Relaxed crystal structures

Ta2MnCo3 (P63/mmc), relaxed in r2SCAN+rVV10:
{"group": "P6_3/mmc", "cell": {"a": 4.834, "c": 7.605}, "sites": [["Ta", "4f", "1/3", "2/3", 0.0584], ["Mn", "2a", 0, 0, 0], ["Co", "6h", 0.8292, 0.6584, 0.25]]}

Hf4MnCo3 (Im-3m), relaxed in r2SCAN+rVV10:
{"group": "Im-3m", "cell": {"a": 6.29}, "sites": [["Mn", "2a", 0, 0, 0], ["Co", "6b", 0, 0.5, 0.5], ["Hf", "8c", 0.25, 0.25, 0.25]]}

Sc2MnCo3 (P63/mmc), relaxed in r2SCAN+rVV10:
{"group": "P6_3/mmc", "cell": {"a": 4.917, "c": 8.155}, "sites": [["Sc", "4f", "1/3", "2/3", 0.0639], ["Mn", "2a", 0, 0, 0], ["Co", "6h", 0.8299, 0.6598, 0.25]]}

Sc2MnCo3 (P63/mmc), relaxed in rev-vdW-DF2:
{"group": "P6_3/mmc", "cell": {"a": 4.896, "c": 7.692}, "sites": [["Sc", "4f", "1/3", "2/3", 0.0636], ["Mn", "2a", 0, 0, 0], ["Co", "6h", 0.8298, 0.6596, 0.25]]}

Co2CrGe (Fm-3m), relaxed in r2SCAN+rVV10:
{"group": "Fm-3m", "cell": {"a": 5.671}, "sites": [["Cr", "4a", 0, 0, 0], ["Ge", "4b", 0.5, 0.5, 0.5], ["Co", "8c", 0.25, 0.25, 0.25]]}

ScHfMnCo3 (R3m), relaxed in r2SCAN+rVV10:
{"group": "R3m", "cell": {"a": 4.93, "c": 11.894}, "sites": [["Mn", "3a", 0, 0, 0], ["Sc", "3a", 0, 0, 0.3753], ["Hf", "3a", 0, 0, 0.6257], ["Co", "9b", 0.5003, 0.4997, 0.5005]]}

Sc4MnCo6Si (P-3m1), relaxed in r2SCAN+rVV10:
{"group": "P-3m1", "cell": {"a": 4.899, "c": 8.098}, "sites": [["Mn", "1a", 0, 0, 0], ["Si", "1b", 0, 0, 0.5], ["Sc", "2d", "1/3", "2/3", 0.0664], ["Sc", "2d", "1/3", "2/3", 0.4348], ["Co", "6i", 0.8295, 0.1705, 0.2525]]}

Sc4MnCo6Si (P-3m1), relaxed in r2SCAN+rVV10:
{"group": "P-3m1", "cell": {"a": 4.953, "c": 7.549}, "sites": [["Mn", "1a", 0, 0, 0], ["Si", "1b", 0, 0, 0.5], ["Sc", "2d", "1/3", "2/3", 0.0623], ["Sc", "2d", "1/3", "2/3", 0.4347], ["Co", "6i", 0.8282, 0.1718, 0.2545]]}

Sc2CrCo3 (P63/mmc), relaxed in rev-vdW-DF2:
{"group": "P6_3/mmc", "cell": {"a": 4.954, "c": 7.543}, "sites": [["Sc", "4f", "1/3", "2/3", 0.0611], ["Cr", "2a", 0, 0, 0], ["Co", "6h", 0.8307, 0.6614, 0.25]]}
